Relaxed point defects in SnCaSe2 (I41/amd)

Each is one defect in a periodic cell, named by the atoms that it adds and removes. Nearby atoms may have rearranged, and its site needn't be the most stable one. Unless it was free, the lattice is the bulk crystal's, which may come from another functional.

One Se vacancy (Ca12Se23Sn12, charge +2), relaxed in r2SCAN+rVV10:
47
Lattice="-2.9789 -8.9367 5.9831 -2.9789 8.9367 5.9831 -8.9367 2.9789 -5.9831" pbc="T T T"
Sn -8.924 -0.05 -3.035
Sn -6.021 0.012 -0.058
Se -6.017 2.979 -0.13
Ca -8.933 -2.956 -0.002
Se -8.902 0.024 0.021
Se -2.928 -0.007 0.043
Ca -2.993 2.975 -0.002
Se -8.897 5.947 0.023
Sn -5.993 5.961 -0.02
Ca -8.943 8.925 0.004
Ca -8.93 2.986 0.14
Ca -8.752 -5.937 2.941
Se -9.001 -2.984 2.937
Se -3.018 -2.971 2.943
Se -3.032 2.932 2.944
Se -9.003 8.985 2.937
Se -5.894 -5.957 3.037
Sn -5.935 -2.978 3.001
Sn -11.852 -2.917 2.959
Se -11.919 -0.121 3.027
Ca -8.944 -0.017 3.006
Se -6.004 0.01 3.048
Ca -3.16 -0.019 2.955
Sn -11.843 2.973 3.016
Se -8.997 2.993 2.996
Sn -5.935 2.988 3.036
Ca -3.004 5.916 2.988
Ca -8.905 6 2.994
Se -5.949 5.962 3.025
Se -11.893 6.095 3.018
Sn -5.958 8.913 3.014
Se -2.989 -5.941 5.932
Sn -3.019 -2.978 5.889
Se -2.94 -0.017 5.899
Sn -2.991 2.97 5.885
Se -2.996 5.909 5.929
Se -8.95 5.96 5.94
Sn -3.034 8.937 5.942
Se -5.913 -2.979 6.028
Se -8.943 -0.001 5.974
Ca -5.97 -0.018 6.014
Se -11.882 2.985 5.973
Sn -8.94 2.992 5.983
Se -5.906 2.953 6.01
Ca -5.974 5.947 5.97
Ca -5.942 2.999 8.969
Se -5.977 -0.011 9.118

One Se vacancy (Ca12Se23Sn12, charge -2, atomic moments summing to 1 μB), relaxed in r2SCAN+rVV10:
47
Lattice="-2.9789 -8.9367 5.9831 -2.9789 8.9367 5.9831 -8.9367 2.9789 -5.9831" pbc="T T T"
Sn -8.92 2.976 -3.517
Sn -8.86 0.035 -3.117
Ca -8.981 -3 -0.059
Sn -5.929 0.001 -0.113
Ca -8.962 2.96 -0.09
Se -5.98 2.969 -0.137
Se -8.916 -0.021 -0.005
Se -2.972 0.009 -0.003
Se -8.876 5.94 -0.003
Sn -11.957 -3.013 2.837
Ca -8.769 -5.981 2.914
Se -8.994 -3.006 2.895
Se -3.057 -2.976 2.9
Ca -8.986 -0.016 2.925
Ca -3.148 0.017 2.924
Se -9 2.967 2.865
Se -3.075 3.02 2.888
Ca -8.929 5.939 2.931
Se -8.95 8.907 2.884
Se -5.879 -5.955 2.989
Sn -5.917 -2.983 2.977
Se -6.022 0.02 2.991
Se -11.927 0.052 2.976
Sn -11.956 2.977 2.96
Sn -5.954 3.005 2.991
Se -11.891 5.924 2.977
Se -5.942 5.971 3.001
Se -2.979 -0.002 5.832
Ca -5.916 -5.98 5.941
Se -2.978 -5.924 5.877
Sn -8.991 -2.97 5.874
Sn -2.984 -3.021 5.927
Ca -11.962 0.008 5.913
Se -8.968 -0.017 5.868
Sn -9.047 2.954 5.86
Sn -2.983 3.045 5.939
Se -8.953 5.941 5.879
Se -3 5.921 5.884
Se -5.924 -2.989 5.969
Ca -5.97 0.007 5.956
Se -11.857 2.971 5.967
Se -5.88 3.014 5.964
Ca -5.93 5.997 5.951
Se -5.979 0.014 8.868
Ca -5.906 2.957 8.95
Ca -5.95 -2.927 8.952
Sn -8.79 -0.011 9.056

One Se vacancy (Ca12Se23Sn12, charge +3, atomic moments summing to 0.7 μB), relaxed in r2SCAN+rVV10:
47
Lattice="-2.9789 -8.9367 5.9831 -2.9789 8.9367 5.9831 -8.9367 2.9789 -5.9831" pbc="T T T"
Sn -8.943 -0.082 -3.066
Se -11.853 2.965 -0.083
Se -5.997 2.993 -0.104
Ca -8.922 -2.964 0.005
Se -8.893 0.024 0.029
Sn -6.012 0 -0.048
Ca -2.985 2.968 -0.005
Se -8.793 5.951 0.024
Se -2.902 -0.011 0.057
Ca -8.909 2.986 0.138
Sn -11.87 -2.898 2.929
Se -3.07 2.941 2.948
Se -9.103 8.992 2.949
Se -5.914 -5.958 3.03
Ca -8.774 -5.938 2.957
Se -9.046 -2.985 2.963
Sn -5.961 -2.971 2.985
Se -3.099 -2.972 2.959
Se -11.937 -0.116 3.016
Ca -8.957 -0.011 3.014
Se -6.013 -0.001 3.035
Ca -3.165 -0.013 2.963
Sn -11.833 2.975 2.976
Se -9.045 2.993 2.998
Sn -5.938 2.986 3.014
Ca -3.023 5.923 2.993
Ca -8.924 5.998 3.001
Se -5.969 5.959 3.012
Se -11.914 6.077 3.014
Sn -5.966 8.904 2.981
Se -2.981 -5.927 5.945
Sn -2.992 -2.987 5.881
Sn -2.974 2.981 5.879
Se -2.974 5.91 5.938
Sn -3.047 8.931 5.93
Sn -8.937 -2.979 5.973
Se -5.871 -2.974 6.022
Ca -11.898 -0.001 5.985
Se -8.914 -0.014 5.99
Ca -5.947 -0.009 6.004
Se -5.798 2.948 6.017
Se -11.812 2.983 5.989
Sn -8.947 3.006 5.999
Ca -5.955 5.944 5.966
Se -8.937 5.965 5.957
Ca -5.962 2.99 8.974
Se -6.061 -0.011 9.11

One Se vacancy (Ca12Se23Sn12, charge +1, atomic moments summing to 0.4 μB), loosely relaxed in r2SCAN+rVV10:
47
Lattice="-2.9789 -8.9367 5.9831 -2.9789 8.9367 5.9831 -8.9367 2.9789 -5.9831" pbc="T T T"
Sn -8.976 2.991 -5.73
Sn -8.92 0.018 -3.054
Sn -6.015 0.006 -0.058
Se -6.008 2.978 -0.119
Ca -8.935 -2.96 -0.011
Se -8.897 0.02 0.029
Se -2.928 -0.004 0.036
Ca -3.001 2.976 -0.004
Se -8.899 5.951 0.026
Sn -6 5.968 -0.033
Ca -8.93 2.987 0.079
Ca -8.832 -5.943 2.935
Sn -11.884 -3.038 2.917
Se -9.002 -2.986 2.931
Se -3.029 -2.98 2.938
Se -3.025 2.957 2.942
Se -9.008 8.976 2.93
Se -5.925 -5.953 3.029
Sn -5.929 -2.978 3.004
Se -11.909 -0.092 3.025
Ca -8.935 -0.006 2.995
Se -5.96 0.005 3.029
Ca -3.064 -0.009 2.951
Sn -11.913 2.957 2.995
Se -8.989 2.993 2.964
Sn -5.942 2.985 3.026
Ca -2.983 5.949 2.994
Ca -8.919 5.992 2.985
Se -5.942 5.96 3.026
Se -11.905 6.083 3.022
Sn -3.013 -2.979 5.929
Se -8.943 -0.003 5.947
Se -2.939 -0.016 5.903
Sn -2.994 2.975 5.924
Se -8.952 5.955 5.934
Se -2.995 -5.952 5.965
Se -5.911 -2.983 6.022
Ca -11.914 -0.007 5.974
Ca -5.969 -0.014 5.997
Se -11.898 2.984 5.973
Sn -8.957 2.982 5.957
Se -5.916 2.964 6.007
Se -2.993 5.929 5.966
Ca -5.976 5.95 5.97
Sn -8.871 -0.019 9.008
Se -5.963 -0.006 9.014
Ca -5.948 2.972 8.974

One Se vacancy (Ca12Se23Sn12, charge -1, atomic moments summing to 0.5 μB), loosely relaxed in r2SCAN+rVV10:
47
Lattice="-2.9789 -8.9367 5.9831 -2.9789 8.9367 5.9831 -8.9367 2.9789 -5.9831" pbc="T T T"
Sn -9.078 3.01 -4.102
Sn -8.934 0.102 -3.245
Se -6.012 2.972 -0.183
Ca -8.962 -2.991 -0.067
Sn -6.017 0.006 -0.132
Sn -6.058 5.946 -0.097
Se -8.745 0.007 0.019
Ca -8.976 2.964 -0.007
Se -8.855 5.916 0.008
Se -2.368 -0.003 0.248
Sn -11.978 -3.049 2.774
Ca -8.818 -5.976 2.872
Se -9.062 -3.013 2.898
Se -3.118 -2.992 2.909
Se -9.035 2.976 2.91
Se -3.116 3.009 2.901
Ca -8.947 5.97 2.947
Se -9.062 8.949 2.877
Se -5.912 -5.96 3.006
Sn -5.937 -2.992 2.962
Ca -9 -0.018 2.973
Se -6.057 0.015 3.003
Ca -3.198 0.008 3.017
Se -11.929 0.056 2.989
Sn -11.933 2.987 3.003
Sn -5.954 3.008 3.01
Se -11.906 5.97 2.974
Se -5.953 5.979 3.016
Se -2.967 -5.885 5.864
Sn -3.02 -3.01 5.933
Ca -11.963 -0.002 5.919
Se -2.976 -0.012 5.866
Sn -9.033 2.962 5.902
Se -8.942 5.949 5.894
Se -2.991 5.859 5.865
Ca -5.914 -6.004 5.96
Se -5.836 -3.015 5.985
Se -8.963 -0.02 5.971
Ca -5.966 -0.003 5.958
Se -11.832 2.975 5.952
Se -5.865 3.007 5.961
Sn -2.995 3.006 5.951
Ca -5.925 5.994 5.962
Ca -5.952 -2.945 8.948
Se -6.003 0.005 8.856
Ca -5.92 2.959 8.941
Sn -8.73 -0.015 9.058

One Se vacancy (Ca12Se23Sn12, charge -3, atomic moments summing to 0.5 μB), loosely relaxed in r2SCAN+rVV10:
47
Lattice="-2.9789 -8.9367 5.9831 -2.9789 8.9367 5.9831 -8.9367 2.9789 -5.9831" pbc="T T T"
Sn -8.94 2.967 -3.316
Sn -8.896 0.117 -3.097
Ca -8.979 -3.006 -0.073
Sn -5.922 0.006 -0.133
Ca -8.985 2.957 -0.103
Se -5.969 2.969 -0.116
Se -8.927 -0.028 -0.007
Se -2.999 0.004 -0.028
Se -8.857 5.943 0.002
Sn -11.886 -3.114 2.846
Ca -8.834 -5.967 2.899
Se -8.931 -2.976 2.888
Se -3.074 -2.99 2.892
Ca -8.977 -0.007 2.916
Ca -3.103 0.006 2.928
Sn -11.978 2.975 2.924
Se -9.004 2.969 2.861
Se -3.094 3.032 2.88
Ca -8.935 5.938 2.927
Se -8.893 8.891 2.885
Se -5.889 -5.962 2.993
Sn -5.922 -2.987 2.976
Se -11.922 0.033 2.973
Se -6.014 0.03 2.991
Sn -5.922 3.003 2.965
Se -11.898 5.919 2.969
Se -5.942 5.974 2.994
Sn -9.055 2.951 5.834
Ca -5.913 -5.986 5.939
Se -2.973 -5.937 5.873
Sn -8.99 -2.974 5.877
Sn -2.99 -3.03 5.947
Ca -11.964 0.011 5.914
Se -8.973 -0.02 5.853
Ca -5.976 0.015 5.948
Se -3.022 0.007 5.867
Sn -2.988 3.061 5.941
Se -8.951 5.943 5.869
Ca -5.923 6 5.943
Se -3 5.95 5.874
Se -5.922 -2.992 5.97
Se -11.824 2.97 5.95
Se -5.856 3.024 5.972
Ca -5.945 -2.924 8.95
Se -5.984 0.012 8.854
Ca -5.913 2.951 8.947
Sn -8.839 -0.003 9.05

One Ca vacancy (Ca11Se24Sn12, charge -2), relaxed in r2SCAN+rVV10:
47
Lattice="-2.9789 -8.9367 5.9831 -2.9789 8.9367 5.9831 -8.9367 2.9789 -5.9831" pbc="T T T"
Sn -8.948 2.984 -5.871
Se -8.921 2.988 -2.987
Ca -5.961 2.979 -2.95
Sn -8.9 0.038 -2.886
Sn -8.913 5.915 -2.886
Ca -8.94 -2.997 -0.006
Se -8.896 -0.067 0.022
Sn -6.044 0.052 -0.027
Se -5.939 2.981 -0.028
Ca -2.975 2.969 0.011
Sn -6.045 5.921 -0.035
Se -8.888 6.024 0.02
Se -2.93 -0.012 0.063
Se -3.032 -2.977 2.945
Ca -8.936 0.033 2.945
Sn -11.857 2.982 2.917
Sn -5.972 2.98 2.915
Ca -8.931 5.934 2.94
Se -8.984 -2.978 2.96
Sn -5.924 -3.004 3.01
Se -11.906 0.009 3.017
Se -5.952 0.006 3.011
Ca -2.939 0.003 3.04
Se -8.984 2.984 2.99
Se -3.029 2.981 2.957
Se -11.9 5.971 3.022
Se -5.948 5.971 3.03
Se -8.994 8.942 2.957
Se -5.939 -5.95 3.075
Sn -8.969 2.98 5.835
Se -2.98 -5.967 5.932
Se -8.957 -0.005 5.907
Se -2.996 5.935 5.924
Se -8.937 5.957 5.911
Se -5.907 -2.986 6.017
Sn -2.986 -2.935 5.977
Ca -11.927 0.016 5.974
Ca -5.978 0.002 5.961
Se -3.043 -0.019 5.953
Sn -2.987 2.94 5.957
Se -5.904 2.987 6.021
Ca -5.958 5.953 5.977
Se -11.874 2.979 6.051
Se -6.014 0.002 8.882
Ca -5.954 -2.964 8.97
Sn -8.87 0.025 9
Ca -5.96 2.97 8.972

One Sn vacancy (Ca12Se24Sn11, charge -2), relaxed in r2SCAN+rVV10:
47
Lattice="-2.9789 -8.9367 5.9831 -2.9789 8.9367 5.9831 -8.9367 2.9789 -5.9831" pbc="T T T"
Sn -8.897 0.057 -3.049
Se -8.935 2.979 -2.952
Ca -6.001 2.971 -3.024
Se -5.967 2.972 -0.055
Ca -8.981 -3 -0.014
Se -8.93 -0.035 0.046
Sn -5.897 0.007 -0.03
Se -2.981 -0.004 0.025
Ca -2.959 2.948 -0.001
Ca -8.958 2.964 -0.03
Sn -5.998 5.964 -0.03
Ca -8.97 8.947 -0.014
Se -8.87 5.961 0.055
Sn -11.899 -3.055 2.904
Se -8.989 -2.99 2.936
Se -3.041 -2.994 2.94
Se -8.993 2.977 2.936
Se -3.034 2.998 2.935
Se -8.981 8.937 2.934
Se -5.959 -5.951 3.041
Sn -5.916 -2.989 3.025
Se -11.91 -0.012 3.026
Ca -8.937 -0.003 2.974
Se -5.934 0.005 3.034
Ca -2.939 0.002 2.968
Sn -11.957 2.973 2.987
Sn -5.931 2.98 3.039
Se -11.911 5.975 3.028
Ca -8.938 5.957 2.987
Se -5.944 5.962 3.039
Sn -5.837 8.939 3.114
Se -8.956 -0.018 5.907
Se -2.994 -0.009 5.922
Sn -9.06 2.953 5.945
Se -8.951 5.943 5.932
Se -2.988 -5.955 5.952
Se -5.932 -2.998 6.021
Sn -2.983 -3.04 5.971
Ca -5.959 0.001 5.995
Se -11.867 2.974 6.002
Se -5.869 3.009 6.023
Sn -2.982 3.048 5.972
Se -2.995 5.939 5.951
Ca -5.929 5.987 5.983
Se -5.986 0.003 8.915
Ca -5.948 -2.938 9.006
Ca -5.955 2.942 9.007

One interstitial Se atom (Ca12Se25Sn12, charge -2), loosely relaxed in r2SCAN+rVV10:
49
Lattice="-2.9789 -8.9367 5.9831 -2.9789 8.9367 5.9831 -8.9367 2.9789 -5.9831" pbc="T T T"
Se -8.914 3.059 -2.952
Sn -8.979 0.049 -2.885
Se -6 3.052 -0.122
Ca -9.041 -2.927 -0.044
Sn -6.018 0.029 -0.038
Sn -0.019 0.015 0.019
Ca -8.924 3.022 -0.029
Ca -3.034 2.957 0.047
Se -8.822 6.016 -0.024
Sn -11.885 0.065 0.098
Se -8.887 0.056 0.093
Se -2.977 0.053 0.143
Se -11.887 2.979 0.075
Se -9.011 -2.938 2.893
Sn -5.934 2.839 2.927
Se -8.944 2.985 2.856
Se -5.962 5.794 2.921
Ca -8.998 5.953 2.865
Se -8.929 8.935 2.917
Ca -8.962 -5.94 2.973
Sn -5.891 -3.144 3.047
Sn -11.862 -2.909 3
Se -5.94 -0.166 2.951
Ca -8.91 0.032 3.032
Sn -11.905 2.988 3.042
Se -2.994 3.009 2.953
Ca -2.947 5.917 3.034
Se -12.006 5.992 2.986
Sn -6.052 8.878 2.977
Ca -2.966 0.119 3.083
Se -6.128 -6.254 3.224
Se -11.877 0.059 3.179
Se -2.73 -2.64 3.43
Se -9.215 6.185 5.635
Se -5.716 2.558 5.657
Ca -5.935 6.195 5.737
Se -3.036 -5.961 5.949
Sn -8.93 -2.958 5.926
Ca -5.947 -0.211 5.943
Sn -3.05 2.947 5.939
Sn -8.912 3.208 5.912
Ca -11.924 0.062 6.027
Se -8.941 0.055 5.983
Se -3.042 5.942 5.964
Se -5.836 -3.073 6.124
Se -11.978 3.032 6.059
Se -7.151 4.539 7.441
Se -5.971 -0.117 8.922
Ca -5.986 2.739 9.051

One interstitial Se atom (Ca12Se25Sn12, charge -1, atomic moments summing to 0.7 μB), relaxed in r2SCAN+rVV10:
49
Lattice="-2.9789 -8.9367 5.9831 -2.9789 8.9367 5.9831 -8.9367 2.9789 -5.9831" pbc="T T T"
Sn -8.954 2.985 -5.943
Se -8.93 3.011 -2.954
Sn -9.021 0.024 -2.943
Se -6.096 -2.791 -0.197
Se -6.016 3.061 -0.153
Sn -6.051 0.054 -0.052
Ca -8.983 -2.939 -0.006
Ca -8.966 3.012 -0.003
Ca -3.03 3.007 0.005
Se -8.927 5.992 0.026
Ca -8.981 8.976 0.049
Se -8.902 0.048 0.069
Sn -11.96 0.059 0.148
Se -2.918 0.158 0.136
Se -11.925 3.047 0.07
Sn -5.756 -3.085 2.842
Se -8.957 -2.967 2.914
Se -5.965 -0.155 2.93
Sn -5.951 2.862 2.888
Se -8.999 2.97 2.939
Se -3.008 3.033 2.947
Se -5.989 5.772 2.871
Ca -9.004 5.941 2.927
Se -9.031 8.922 2.932
Sn -6.041 8.889 2.932
Ca -8.956 -5.952 2.953
Ca -8.931 0.001 3.018
Ca -2.979 5.895 3
Se -11.987 5.954 3.036
Se -6.04 -6.199 3.104
Sn -11.864 -2.937 3.05
Ca -2.992 0.194 3.072
Sn -11.878 2.961 3.074
Se -11.898 0.012 3.178
Se -2.886 -2.563 3.465
Se -5.854 2.511 5.607
Ca -5.978 6.365 5.609
Sn -8.969 -2.984 5.896
Ca -5.979 -0.244 5.927
Se -3.069 6.017 5.948
Se -3.014 -5.884 6.023
Se -5.924 -3.074 6.047
Se -8.97 0.067 5.982
Se -11.843 3.015 6.04
Sn -3.112 2.973 5.977
Sn -8.811 3.087 6.04
Se -6.562 4.547 7.475
Se -6.067 -0.187 8.896
Ca -5.962 2.588 9.198

One interstitial Ca atom (Ca13Se24Sn12, charge +2), loosely relaxed in r2SCAN+rVV10:
49
Lattice="-2.9789 -8.9367 5.9831 -2.9789 8.9367 5.9831 -8.9367 2.9789 -5.9831" pbc="T T T"
Sn -8.888 -0.026 -2.993
Se -8.911 2.962 -2.971
Sn -8.94 5.945 -2.952
Sn -5.978 0.069 -0.089
Ca -8.949 2.96 -0.069
Se -11.871 -2.965 0.036
Ca -8.862 -2.977 0.003
Sn -11.884 -0.005 -0.017
Se -8.875 -0.006 -0.004
Sn -0.037 0.021 0.017
Se -2.918 0.072 0.045
Se -5.969 3.09 -0.006
Se -8.873 5.934 0.016
Sn -6.058 5.906 0.027
Sn -11.919 5.973 0.026
Se -11.85 8.942 -0.045
Ca -8.933 8.908 -0.014
Ca -2.952 3.016 0.094
Se -2.929 -3.02 2.91
Ca -8.957 -0.026 2.911
Sn -11.976 2.938 2.886
Se -8.974 2.938 2.874
Ca -8.879 5.963 2.919
Se -8.906 8.952 2.948
Ca -8.9 -5.971 2.999
Se -8.943 -2.974 2.979
Se -11.895 -0.019 2.995
Ca -2.969 -0.034 2.99
Sn -5.905 3.035 3.008
Se -2.991 2.956 3.001
Se -11.813 5.921 3.035
Se -5.896 5.859 2.988
Sn -5.945 8.927 3.017
Se -5.978 0.001 3.105
Se -5.965 -6.192 3.261
Sn -6.201 -2.659 3.434
Sn -9.238 2.677 5.523
Se -8.93 6.227 5.733
Ca -5.744 6.158 5.842
Se -8.973 0.01 5.863
Se -2.998 0.005 5.929
Ca -5.965 0.099 6.035
Se -11.894 2.94 5.973
Se -5.912 -2.896 6.07
Se -5.841 3.064 6.08
Ca -7.887 4.45 7.465
Ca -5.904 -3 9.002
Se -5.969 -0.047 8.952
Ca -5.724 2.823 9.16

One interstitial Ca atom (Ca13Se24Sn12, charge +1, atomic moments summing to 0.5 μB), loosely relaxed in r2SCAN+rVV10:
49
Lattice="-2.9789 -8.9367 5.9831 -2.9789 8.9367 5.9831 -8.9367 2.9789 -5.9831" pbc="T T T"
Sn -8.883 -0.046 -2.981
Se -8.932 2.924 -2.97
Sn -8.984 5.907 -3.008
Ca -8.869 -2.979 -0.053
Sn -5.951 0.074 -0.076
Ca -8.927 2.963 -0.069
Se -11.866 -2.975 -0.021
Sn -11.841 -0.033 0.004
Se -8.786 0.004 0.02
Se -2.875 0.039 0.048
Sn -0.028 0.013 0.005
Se -5.948 3.114 -0.038
Se -8.836 5.933 -0.031
Se -11.852 8.936 -0.014
Ca -2.938 3.002 0.099
Ca -5.04 -4.287 1.66
Se -9.192 -3.047 2.824
Se -2.877 -3.016 2.927
Ca -8.925 -0.066 2.943
Sn -11.957 2.917 2.906
Se -8.986 2.932 2.884
Se -5.889 5.886 2.95
Ca -8.869 5.966 2.861
Se -8.893 8.951 2.921
Ca -8.914 -5.986 2.972
Ca -2.981 -0.057 2.992
Se -11.865 -0.047 3.025
Se -3.082 2.95 3.012
Sn -5.895 3.038 2.972
Se -11.815 5.896 3.004
Sn -5.943 8.905 3.009
Se -5.954 0.085 3.059
Ca -2.906 5.925 3.077
Se -5.98 -6.221 3.268
Sn -6.491 -2.556 3.675
Sn -9.157 2.765 5.564
Se -8.912 6.233 5.663
Ca -5.762 6.105 5.83
Sn -8.964 -2.974 5.899
Se -2.985 -0.004 5.931
Se -8.95 0.069 5.89
Ca -11.894 -0.028 5.967
Ca -5.957 0.057 6.02
Se -11.858 2.941 5.957
Sn -3.019 2.972 5.99
Se -5.916 3.076 6.119
Se -5.68 -2.967 6.237
Se -5.963 -0.05 8.951
Ca -5.749 2.83 9.102

One interstitial Sn atom (Ca12Se24Sn13, charge +4), loosely relaxed in r2SCAN+rVV10:
49
Lattice="-2.9789 -8.9367 5.9831 -2.9789 8.9367 5.9831 -8.9367 2.9789 -5.9831" pbc="T T T"
Sn -8.884 -0.027 -2.991
Se -8.921 2.964 -2.97
Sn -8.96 5.925 -2.982
Se -5.904 -2.578 -0.143
Sn -5.955 0.196 -0.078
Se -11.858 -2.967 0.035
Ca -8.878 -2.938 0.004
Sn -11.869 -0.003 -0.007
Se -8.835 0.025 0.018
Sn -0.056 0.01 0.027
Se -2.911 0.084 0.027
Ca -8.958 2.973 -0.046
Se -5.951 3.102 -0.003
Se -8.901 5.936 0.037
Sn -6.103 5.897 -0.003
Sn -11.889 5.986 0.046
Se -11.854 8.936 -0.024
Ca -8.956 8.902 -0.017
Se -3.041 -3.167 2.838
Se -11.889 -0.013 2.949
Ca -8.944 -0.02 2.909
Sn -11.973 2.947 2.858
Ca -8.937 -5.955 2.991
Se -8.943 -2.97 3.001
Ca -2.96 -0.05 2.983
Se -2.972 2.943 2.993
Se -8.963 2.981 2.99
Se -11.807 5.948 3.03
Se -5.898 5.853 2.997
Ca -2.924 5.92 3.01
Ca -8.88 5.998 2.96
Sn -5.873 8.835 3.019
Se -8.994 8.988 2.962
Se -5.954 -0.018 3.061
Sn -5.883 3.031 3.053
Se -5.933 -6.217 3.202
Sn -6.218 -2.676 3.351
Sn -9.309 2.586 5.59
Se -8.944 -0.051 5.892
Se -2.989 0.004 5.933
Ca -5.758 6.135 5.875
Se -5.908 -2.901 5.997
Ca -5.934 0.093 6.024
Se -11.897 2.978 5.971
Ca -5.889 -5.892 6.073
Se -5.829 3.099 6.125
Sn -8.032 4.392 7.378
Se -5.985 -0.071 8.941
Ca -5.741 2.815 9.139

One interstitial Sn atom (Ca12Se24Sn13, charge +2), relaxed in r2SCAN+rVV10:
49
Lattice="-2.9789 -8.9367 5.9831 -2.9789 8.9367 5.9831 -8.9367 2.9789 -5.9831" pbc="T T T"
Sn -8.903 0.008 -2.968
Se -8.902 3.012 -2.966
Ca -5.952 2.967 -2.992
Se -6.044 -2.636 -0.27
Sn -5.988 0.122 -0.087
Ca -8.936 2.982 -0.059
Se -11.896 -2.968 -0.01
Ca -8.927 -2.953 -0.022
Sn -11.863 0.011 -0.029
Se -8.851 0.03 0.021
Sn -0.063 0.018 -0.008
Se -5.959 3.112 -0.031
Se -8.84 5.944 0.006
Sn -6.035 5.898 0.03
Sn -11.9 5.959 0.012
Se -11.885 8.936 -0.032
Ca -8.958 8.91 -0.006
Se -2.91 0.012 0.055
Ca -2.948 2.986 0.092
Ca -8.95 -0.021 2.927
Sn -11.995 2.967 2.895
Se -8.945 2.962 2.92
Ca -8.901 5.971 2.908
Se -8.889 8.943 2.943
Sn -11.908 -2.957 3.012
Se -8.894 -2.967 2.974
Se -2.86 -2.956 3.043
Se -11.886 0.03 3.036
Ca -2.936 -0.012 3.005
Sn -5.881 3.006 3.042
Se -2.947 2.968 2.988
Se -5.899 5.819 3.035
Se -11.862 5.963 3.014
Sn -5.968 8.845 3.045
Se -5.959 -0.031 3.079
Se -6.022 -6.282 3.259
Sn -6.151 -2.688 3.389
Sn -9.268 2.645 5.547
Se -8.969 0.012 5.889
Se -2.976 -0.008 5.948
Se -5.864 -2.941 6.044
Ca -5.942 0.051 6.029
Se -11.89 2.956 5.973
Se -5.772 2.977 5.972
Ca -5.812 6.041 5.954
Sn -8.056 4.414 7.407
Se -5.966 -0.02 8.944
Ca -5.9 -2.986 9.012
Ca -5.815 2.92 9.059

One interstitial Sn atom (Ca12Se24Sn13, charge +3, atomic moments summing to 0.7 μB), relaxed in r2SCAN+rVV10:
49
Lattice="-2.9789 -8.9367 5.9831 -2.9789 8.9367 5.9831 -8.9367 2.9789 -5.9831" pbc="T T T"
Sn -8.892 -0.013 -2.984
Se -8.908 2.986 -2.97
Ca -5.951 2.973 -2.99
Sn -8.935 5.955 -2.978
Se -5.973 -2.597 -0.224
Sn -5.971 0.162 -0.086
Ca -8.946 2.979 -0.057
Se -11.875 -2.967 0.018
Ca -8.901 -2.944 -0.013
Sn -11.864 0.002 -0.028
Se -8.843 0.029 0.014
Se -2.908 0.045 0.044
Sn -0.062 0.012 0.005
Se -5.956 3.115 -0.013
Se -8.869 5.94 0.015
Sn -6.064 5.898 0.01
Sn -11.895 5.975 0.029
Se -11.873 8.939 -0.026
Ca -8.959 8.905 -0.012
Ca -2.929 3.011 0.099
Ca -8.945 -0.025 2.916
Sn -11.99 2.956 2.875
Se -8.954 2.97 2.947
Ca -8.891 5.988 2.923
Se -8.934 8.969 2.95
Se -2.948 -3.051 2.957
Se -8.909 -2.973 2.985
Se -11.888 0.008 2.996
Ca -2.945 -0.033 2.994
Se -2.954 2.956 2.995
Se -5.897 5.83 3.016
Ca -2.923 5.936 3.025
Se -11.837 5.953 3.02
Sn -5.93 8.833 3.041
Se -5.952 -0.025 3.07
Sn -5.876 3.023 3.053
Se -5.976 -6.268 3.242
Sn -6.167 -2.678 3.375
Sn -9.295 2.605 5.555
Se -8.959 -0.019 5.891
Se -2.983 -0.002 5.939
Ca -5.794 6.085 5.92
Se -5.884 -2.92 6.025
Ca -5.939 0.078 6.026
Se -11.897 2.967 5.969
Se -5.799 3.048 6.063
Sn -8.081 4.395 7.389
Se -5.978 -0.044 8.943
Ca -5.784 2.875 9.105

One interstitial Sn atom (Ca12Se24Sn13, charge +1, atomic moments summing to 0.6 μB), loosely relaxed in r2SCAN+rVV10:
49
Lattice="-2.9789 -8.9367 5.9831 -2.9789 8.9367 5.9831 -8.9367 2.9789 -5.9831" pbc="T T T"
Se -8.91 3.019 -2.967
Sn -8.91 0.018 -2.94
Ca -5.942 2.99 -2.949
Se -6.048 -2.65 -0.258
Ca -8.916 3.009 -0.085
Ca -8.941 -2.935 0.011
Sn -11.867 0.02 0.008
Se -8.89 0.043 0.033
Sn -0.123 0.037 0.017
Sn -5.99 0.117 -0.031
Se -11.906 2.987 0.007
Se -5.932 3.096 -0.027
Sn -5.956 5.924 0.002
Sn -11.857 5.984 0.009
Se -8.816 5.986 0
Ca -8.977 8.94 0.013
Se -3.01 0.008 0.098
Ca -2.944 2.993 0.12
Se -8.697 3.024 2.763
Sn -11.969 2.983 2.926
Ca -8.877 5.982 2.91
Se -8.848 -2.953 2.988
Sn -11.848 -2.937 3.019
Ca -8.902 -0.005 2.96
Ca -2.939 0.014 3.041
Sn -5.842 3.009 3.001
Se -2.864 2.993 3.014
Se -11.868 5.971 3.035
Se -8.897 8.953 2.951
Se -2.896 -2.935 3.059
Se -5.917 -0.058 3.073
Se -11.858 0.045 3.05
Se -5.874 5.842 3.062
Sn -5.984 8.862 3.075
Se -6.014 -6.261 3.293
Sn -5.927 -2.827 3.263
Sn -9.616 2.521 5.299
Se -2.977 -5.93 5.972
Se -8.957 -0.044 5.968
Ca -5.949 0.027 6.02
Se -5.745 2.946 5.957
Ca -5.885 6.025 6.015
Se -2.979 5.978 5.968
Se -5.862 -2.948 6.05
Se -12.167 3.023 6.126
Sn -8.153 4.066 7.078
Se -5.916 0.014 8.947
Ca -5.889 -2.963 9.019
Ca -5.856 2.986 9.046
